Relaxed surfaces of Na2Cu3Se3 (Cmcm)

Miller indices refer to the conventional cell with roughly a = 4.0 Å, b = 20.5 Å, c = 8.0 Å. A slab's termination, or an adsorbate's site, needn't be the most stable one. Unless it was free, the lattice is the bulk crystal's, which may come from another functional.

A (021) slab (12 Cu, 8 Na and 12 Se atoms), relaxed in r2SCAN+rVV10:
32
Lattice="4.0421 0 0 -2.0211 13.2585 0 0 0 27.3512" pbc="T T F"
Se 0 13.134 7.921
Na 2.021 2.627 8.712
Se 2.021 5.742 8.677
Cu 2.021 12.498 8.816
Na 0 7.913 9.166
Cu 0 4.897 9.396
Cu 0 11.311 9.48
Se 2.021 10.188 10.073
Se 0 3.125 10.928
Cu 2.021 8.436 11.617
Cu 2.021 2.235 11.674
Na 2.021 5.293 11.668
Se 0 7.59 12.418
Na 0 10.573 12.513
Se 2.021 0.186 12.666
Cu 2.021 12.712 13.447
Cu 0 5.763 13.904
Se 2.021 5.03 14.685
Na 2.021 7.902 14.838
Se 2.021 10.885 14.933
Cu 2.021 2.981 15.677
Cu 0 10.039 15.734
Na 0 13.182 15.683
Se 0 2.092 16.423
Se 0 8.287 17.278
Cu 2.021 7.165 17.872
Cu 0 0.32 17.955
Na 2.021 10.563 18.185
Cu 0 5.978 18.536
Na 2.021 2.589 18.64
Se 0 12.733 18.674
Se 2.021 5.342 19.43

A (031) slab (24 Cu, 16 Na and 24 Se atoms), relaxed in r2SCAN+rVV10 with the first 20 atoms held:
64
Lattice="4.0421 0 0 0 32.388 0 0 0 26.4079" pbc="T T F"
Cu 2.021 17.508 11.007
Cu 2.021 28.274 11.044
Cu 0 10.698 12.713
Cu 0 21.464 12.749
Se 2.021 5.251 12.772
Se 2.021 16.032 12.79
Se 2.021 26.817 12.804
Cu 0 32.217 12.801
Na 0 7.696 13.1
Na 2.021 23.869 13.084
Na 2.021 2.112 13.324
Na 0 18.286 13.307
Se 2.021 9.949 13.618
Se 2.021 20.73 13.636
Cu 0 26.152 13.607
Se 2.021 31.552 13.604
Cu 0 4.517 13.659
Cu 0 15.283 13.695
Cu 2.021 8.474 15.4
Cu 2.021 30.095 15.364
Se 2.021 31.331 7.593
Na 0 1.257 7.696
Na 2.021 28.238 8.075
Se 2.021 3.562 8.209
Se 2.021 25.336 8.16
Cu 0 4.883 8.433
Cu 0 30.603 8.42
Cu 0 24.925 9.168
Se 0 6.899 9.652
Cu 2.021 2.047 9.969
Cu 2.021 23.839 10.023
Se 0 18.257 10.21
Se 0 29.031 10.166
Na 2.021 20.484 10.39
Cu 2.021 6.394 10.642
Na 0 15.203 10.646
Na 2.021 31.303 10.631
Na 0 4.119 10.896
Se 0 22.884 10.87
Se 0 1.29 10.97
Se 0 12.353 10.974
Cu 2.021 11.991 12.039
Cu 2.021 13.991 14.368
Se 0 13.629 15.434
Se 0 24.691 15.438
Se 0 3.098 15.538
Na 0 21.862 15.512
Na 0 10.778 15.762
Cu 2.021 19.588 15.766
Na 2.021 27.066 15.777
Na 2.021 5.497 16.018
Se 0 7.724 16.198
Se 0 29.338 16.242
Cu 2.021 2.142 16.385
Cu 2.021 23.934 16.439
Se 0 19.082 16.756
Cu 0 1.056 17.24
Cu 0 21.098 17.975
Cu 0 27.767 17.988
Se 2.021 0.646 18.248
Se 2.021 22.42 18.199
Na 2.021 30.132 18.333
Na 0 24.725 18.711
Se 2.021 27.039 18.815

A (011) slab (18 Cu, 12 Na and 18 Se atoms), relaxed in r2SCAN+rVV10 with the first 20 atoms held:
48
Lattice="4.0421 0 0 0 22.2633 0 0 0 28.0687" pbc="T T F"
Cu 2.021 1.782 11.701
Se 0 13.023 11.657
Cu 0 10.903 12.51
Se 2.021 21.926 12.554
Na 2.021 4.606 12.791
Na 0 15.748 12.815
Se 2.021 9.813 12.949
Cu 0 20.958 12.944
Cu 2.021 7.667 13.814
Se 0 18.771 13.825
Se 0 6.599 14.244
Cu 2.021 17.703 14.255
Cu 0 4.412 15.125
Se 2.021 15.557 15.119
Na 0 9.622 15.254
Na 2.021 20.764 15.278
Se 2.021 3.444 15.514
Cu 0 14.467 15.558
Cu 2.021 1.325 16.368
Se 0 12.347 16.412
Se 2.021 0.594 7.715
Cu 0 21.996 8.394
Cu 2.021 20.707 8.795
Na 2.021 3.122 9.059
Se 0 19.549 9.147
Na 0 14.47 9.197
Cu 0 17.36 9.916
Se 2.021 6.07 10.07
Se 2.021 16.248 10.344
Cu 0 5.041 10.464
Se 0 2.855 11.294
Cu 2.021 14.054 11.308
Na 0 7.917 11.39
Na 2.021 19.205 11.431
Na 2.021 6.165 16.638
Na 0 17.453 16.678
Se 0 0.252 16.774
Cu 2.021 11.316 16.761
Cu 0 20.329 17.604
Se 2.021 9.122 17.725
Se 2.021 19.3 17.999
Cu 0 8.01 18.153
Se 0 5.821 18.921
Na 0 10.901 18.872
Na 2.021 22.248 19.01
Cu 2.021 4.663 19.274
Cu 0 3.374 19.674
Se 2.021 2.512 20.353
